Relaxed surfaces of Sc4BiSe2 (Cmcm)

Miller indices refer to the conventional cell with roughly a = 4.0 Å, b = 12.7 Å, c = 12.8 Å. A slab's termination, or an adsorbate's site, needn't be the most stable one. Unless it was free, the lattice is the bulk crystal's, which may come from another functional.

A (130) slab (6 Bi, 24 Sc and 12 Se atoms), relaxed in RPBE:
42
Lattice="8.7783 0 0 0 12.9205 0 0 0 22.5649" pbc="T T F"
Bi 8.226 9.69 7.248
Se 3.092 7.152 7.917
Sc 2.348 9.69 7.942
Se 3.092 12.229 7.917
Sc 5.661 8.115 8.115
Sc 5.661 11.266 8.115
Se 6.655 0.773 8.405
Se 6.655 5.687 8.405
Sc 0.485 6.559 8.539
Sc 0.485 12.821 8.539
Bi 1.501 3.23 8.852
Sc 4.087 1.562 9.038
Sc 4.087 4.898 9.038
Sc 7.227 3.23 9.125
Sc 8.667 9.69 10.329
Bi 5.629 9.69 10.598
Sc 2.963 8.057 10.737
Sc 2.963 11.323 10.737
Se 0.429 7.178 11.05
Se 0.429 12.203 11.05
Sc 6.63 0 11.282
Sc 6.63 6.46 11.282
Se 4.053 0.717 11.515
Se 4.053 5.743 11.515
Sc 1.518 1.597 11.828
Sc 1.518 4.863 11.828
Bi 7.631 3.23 11.967
Sc 4.593 3.23 12.236
Sc 6.033 9.69 13.44
Sc 0.394 8.022 13.527
Sc 0.394 11.358 13.527
Bi 2.98 9.69 13.712
Sc 3.996 0.099 14.026
Sc 3.996 6.361 14.026
Se 6.605 7.233 14.159
Se 6.605 12.148 14.159
Sc 7.599 1.655 14.45
Sc 7.599 4.805 14.45
Se 1.39 0.692 14.648
Sc 2.133 3.23 14.623
Se 1.39 5.769 14.648
Bi 5.034 3.23 15.317

A (130) slab with H added as an adsorbate (6 Bi, 1 H, 24 Sc and 12 Se atoms), relaxed in RPBE with the first 24 atoms held:
43
Lattice="8.7783 0 0 0 12.9205 0 0 0 22.5649" pbc="T T F"
Bi 8.226 9.69 5.998
Se 3.092 7.152 6.667
Sc 2.348 9.69 6.692
Se 3.092 12.229 6.667
Sc 5.661 8.115 6.865
Sc 5.661 11.266 6.865
Se 6.655 0.773 7.155
Se 6.655 5.687 7.155
Sc 0.485 6.559 7.289
Sc 0.485 12.821 7.289
Bi 1.501 3.23 7.602
Sc 4.087 1.562 7.788
Sc 4.087 4.898 7.788
Sc 7.227 3.23 7.875
Sc 8.667 9.69 9.079
Bi 5.629 9.69 9.348
Sc 2.963 8.057 9.487
Sc 2.963 11.323 9.487
Se 0.429 7.178 9.8
Se 0.429 12.203 9.8
Sc 6.63 0 10.032
Sc 6.63 6.46 10.032
Se 4.053 0.717 10.265
Se 4.053 5.743 10.265
Sc 1.516 1.598 10.593
Sc 1.509 4.865 10.588
Bi 7.615 3.231 10.71
Sc 4.572 3.231 10.971
Sc 6.014 9.687 12.199
Sc 0.374 8.017 12.27
Sc 0.387 11.345 12.265
Bi 2.965 9.633 12.442
Sc 4.092 0.312 12.828
Sc 4 6.375 12.769
Se 6.596 7.232 12.923
Se 6.606 12.147 12.91
Sc 7.632 1.663 13.2
Sc 7.644 4.801 13.194
Se 1.431 0.653 13.384
Sc 2.072 3.228 13.379
Se 1.416 5.799 13.387
Bi 5.007 3.215 14.046
H 8.682 3.229 14.012

A (130) slab with H added as an adsorbate (6 Bi, 1 H, 24 Sc and 12 Se atoms), relaxed in RPBE with the first 24 atoms held:
43
Lattice="8.7783 0 0 0 12.9205 0 0 0 22.5649" pbc="T T F"
Bi 8.226 9.69 5.998
Se 3.092 7.152 6.667
Sc 2.348 9.69 6.692
Se 3.092 12.229 6.667
Sc 5.661 8.115 6.865
Sc 5.661 11.266 6.865
Se 6.655 0.773 7.155
Se 6.655 5.687 7.155
Sc 0.485 6.559 7.289
Sc 0.485 12.821 7.289
Bi 1.501 3.23 7.602
Sc 4.087 1.562 7.788
Sc 4.087 4.898 7.788
Sc 7.227 3.23 7.875
Sc 8.667 9.69 9.079
Bi 5.629 9.69 9.348
Sc 2.963 8.057 9.487
Sc 2.963 11.323 9.487
Se 0.429 7.178 9.8
Se 0.429 12.203 9.8
Sc 6.63 0 10.032
Sc 6.63 6.46 10.032
Se 4.053 0.717 10.265
Se 4.053 5.743 10.265
Sc 1.518 1.603 10.574
Sc 1.507 4.862 10.57
Bi 7.626 3.232 10.716
Sc 4.589 3.225 10.996
Sc 6.125 9.665 12.196
Sc 0.354 8.005 12.293
Sc 0.359 11.352 12.282
Bi 2.978 9.662 12.402
Sc 3.885 6.592 12.705
Sc 4.031 0.19 12.797
Se 6.545 7.162 12.906
H 8.173 9.677 12.854
Se 6.573 12.17 12.884
Sc 7.606 1.648 13.203
Sc 7.605 4.766 13.216
Se 1.4 0.68 13.393
Sc 2.135 3.221 13.384
Se 1.38 5.76 13.398
Bi 5.038 3.103 14.081

A (130) slab with OH added as an adsorbate (6 Bi, 1 H, 1 O, 24 Sc and 12 Se atoms), relaxed in RPBE with the first 24 atoms held:
44
Lattice="8.7783 0 0 0 12.9205 0 0 0 22.5649" pbc="T T F"
Bi 8.226 9.69 5.998
Se 3.092 7.152 6.667
Sc 2.348 9.69 6.692
Se 3.092 12.229 6.667
Sc 5.661 8.115 6.865
Sc 5.661 11.266 6.865
Se 6.655 0.773 7.155
Se 6.655 5.687 7.155
Sc 0.485 6.559 7.289
Sc 0.485 12.821 7.289
Bi 1.501 3.23 7.602
Sc 4.087 1.562 7.788
Sc 4.087 4.898 7.788
Sc 7.227 3.23 7.875
Sc 8.667 9.69 9.079
Bi 5.629 9.69 9.348
Sc 2.963 8.057 9.487
Sc 2.963 11.323 9.487
Se 0.429 7.178 9.8
Se 0.429 12.203 9.8
Sc 6.63 0 10.032
Sc 6.63 6.46 10.032
Se 4.053 0.717 10.265
Se 4.053 5.743 10.265
Sc 1.512 1.595 10.617
Sc 1.507 4.868 10.614
Bi 7.616 3.232 10.723
Sc 4.578 3.23 10.979
Sc 6.048 9.684 12.193
Sc 0.405 8.039 12.256
Sc 0.412 11.325 12.25
Bi 3 9.654 12.452
Sc 4.014 6.43 12.749
Sc 4.089 0.223 12.803
Se 6.625 7.235 12.934
Se 6.632 12.136 12.923
Sc 7.618 1.655 13.207
Sc 7.637 4.804 13.205
Se 1.459 0.614 13.374
Sc 2.047 3.224 13.413
Se 1.45 5.835 13.377
Bi 4.966 3.204 14.052
O 8.656 3.227 14.368
H 8.54 3.232 15.332

A (130) slab with OH added as an adsorbate (6 Bi, 1 H, 1 O, 24 Sc and 12 Se atoms), relaxed in RPBE with the first 24 atoms held:
44
Lattice="8.7783 0 0 0 12.9205 0 0 0 22.5649" pbc="T T F"
Bi 8.226 9.69 5.998
Se 3.092 7.152 6.667
Sc 2.348 9.69 6.692
Se 3.092 12.229 6.667
Sc 5.661 8.115 6.865
Sc 5.661 11.266 6.865
Se 6.655 0.773 7.155
Se 6.655 5.687 7.155
Sc 0.485 6.559 7.289
Sc 0.485 12.821 7.289
Bi 1.501 3.23 7.602
Sc 4.087 1.562 7.788
Sc 4.087 4.898 7.788
Sc 7.227 3.23 7.875
Sc 8.667 9.69 9.079
Bi 5.629 9.69 9.348
Sc 2.963 8.057 9.487
Sc 2.963 11.323 9.487
Se 0.429 7.178 9.8
Se 0.429 12.203 9.8
Sc 6.63 0 10.032
Sc 6.63 6.46 10.032
Se 4.053 0.717 10.265
Se 4.053 5.743 10.265
Sc 1.517 1.603 10.579
Sc 1.501 4.865 10.573
Bi 7.615 3.229 10.719
Sc 4.57 3.225 11.003
Sc 6.234 9.655 12.211
Sc 0.386 8.025 12.298
Sc 0.387 11.328 12.294
Bi 3.055 9.663 12.36
Sc 3.848 6.576 12.699
Sc 4.004 0.242 12.8
Se 6.532 12.215 12.833
Se 6.505 7.1 12.86
Sc 7.601 1.652 13.212
Sc 7.609 4.75 13.229
Se 1.375 0.674 13.41
Sc 2.124 3.222 13.382
Se 1.358 5.768 13.417
O 8.271 9.674 13.398
Bi 5.022 3.097 14.092
H 8.255 9.678 14.371

A (130) slab with N added as an adsorbate (6 Bi, 1 N, 24 Sc and 12 Se atoms), relaxed in RPBE with the first 24 atoms held:
43
Lattice="8.7783 0 0 0 12.9205 0 0 0 22.5649" pbc="T T F"
Bi 8.226 9.69 5.998
Se 3.092 7.152 6.667
Sc 2.348 9.69 6.692
Se 3.092 12.229 6.667
Sc 5.661 8.115 6.865
Sc 5.661 11.266 6.865
Se 6.655 0.773 7.155
Se 6.655 5.687 7.155
Sc 0.485 6.559 7.289
Sc 0.485 12.821 7.289
Bi 1.501 3.23 7.602
Sc 4.087 1.562 7.788
Sc 4.087 4.898 7.788
Sc 7.227 3.23 7.875
Sc 8.667 9.69 9.079
Bi 5.629 9.69 9.348
Sc 2.963 8.057 9.487
Sc 2.963 11.323 9.487
Se 0.429 7.178 9.8
Se 0.429 12.203 9.8
Sc 6.63 0 10.032
Sc 6.63 6.46 10.032
Se 4.053 0.717 10.265
Se 4.053 5.743 10.265
Sc 1.521 1.592 10.564
Sc 1.517 4.867 10.555
Bi 7.648 3.227 10.783
Sc 4.627 3.229 10.944
Sc 0.386 8.051 12.242
Sc 6.058 9.678 12.18
Sc 0.387 11.293 12.227
Bi 2.998 9.629 12.438
Sc 3.999 6.57 12.708
Sc 4.133 0.295 12.82
Se 6.628 7.227 12.948
Se 6.631 12.14 12.916
Se 1.5 0.549 13.321
Se 1.489 5.868 13.315
Sc 7.682 1.695 13.417
Sc 7.692 4.742 13.414
Sc 1.814 3.215 13.592
Bi 4.894 3.158 14.024
N 8.66 3.219 14.193

A (130) slab with N added as an adsorbate (6 Bi, 1 N, 24 Sc and 12 Se atoms), relaxed in RPBE with the first 24 atoms held:
43
Lattice="8.7783 0 0 0 12.9205 0 0 0 22.5649" pbc="T T F"
Bi 8.226 9.69 5.998
Se 3.092 7.152 6.667
Sc 2.348 9.69 6.692
Se 3.092 12.229 6.667
Sc 5.661 8.115 6.865
Sc 5.661 11.266 6.865
Se 6.655 0.773 7.155
Se 6.655 5.687 7.155
Sc 0.485 6.559 7.289
Sc 0.485 12.821 7.289
Bi 1.501 3.23 7.602
Sc 4.087 1.562 7.788
Sc 4.087 4.898 7.788
Sc 7.227 3.23 7.875
Sc 8.667 9.69 9.079
Bi 5.629 9.69 9.348
Sc 2.963 8.057 9.487
Sc 2.963 11.323 9.487
Se 0.429 7.178 9.8
Se 0.429 12.203 9.8
Sc 6.63 0 10.032
Sc 6.63 6.46 10.032
Se 4.053 0.717 10.265
Se 4.053 5.743 10.265
Sc 1.54 1.622 10.595
Sc 1.531 4.853 10.599
Bi 7.632 3.24 10.706
Sc 4.598 3.23 10.984
N 8.273 9.68 11.811
Sc 0.466 8.009 12.25
Sc 6.311 9.677 12.158
Sc 0.477 11.341 12.245
Bi 3.075 9.648 12.409
Sc 3.923 6.507 12.725
Sc 4.064 0.283 12.816
Se 6.553 7.159 13.004
Se 6.579 12.188 12.984
Sc 7.657 1.66 13.182
Sc 7.653 4.771 13.203
Sc 2.199 3.23 13.386
Se 1.44 0.701 13.477
Se 1.416 5.751 13.488
Bi 5.093 3.144 14.074

A (130) slab (6 Bi, 24 Sc and 12 Se atoms), relaxed in RPBE with the first 24 atoms held:
42
Lattice="8.7783 0 0 0 12.9205 0 0 0 22.5649" pbc="T T F"
Bi 8.226 9.69 5.998
Se 3.092 7.152 6.667
Sc 2.348 9.69 6.692
Se 3.092 12.229 6.667
Sc 5.661 8.115 6.865
Sc 5.661 11.266 6.865
Se 6.655 0.773 7.155
Se 6.655 5.687 7.155
Sc 0.485 6.559 7.289
Sc 0.485 12.821 7.289
Bi 1.501 3.23 7.602
Sc 4.087 1.562 7.788
Sc 4.087 4.898 7.788
Sc 7.227 3.23 7.875
Sc 8.667 9.69 9.079
Bi 5.629 9.69 9.348
Sc 2.963 8.057 9.487
Sc 2.963 11.323 9.487
Se 0.429 7.178 9.8
Se 0.429 12.203 9.8
Sc 6.63 0 10.032
Sc 6.63 6.46 10.032
Se 4.053 0.717 10.265
Se 4.053 5.743 10.265
Sc 1.525 1.6 10.572
Sc 1.519 4.865 10.569
Bi 7.637 3.231 10.718
Sc 4.601 3.229 10.984
Sc 6.028 9.685 12.188
Sc 0.376 8.014 12.275
Sc 0.387 11.355 12.271
Bi 2.971 9.662 12.456
Sc 3.941 6.486 12.741
Sc 4.03 0.168 12.796
Se 6.588 7.226 12.919
Se 6.608 12.141 12.908
Sc 7.598 1.651 13.205
Sc 7.589 4.794 13.205
Se 1.398 0.688 13.387
Sc 2.13 3.229 13.375
Se 1.379 5.764 13.389
Bi 5.035 3.169 14.072
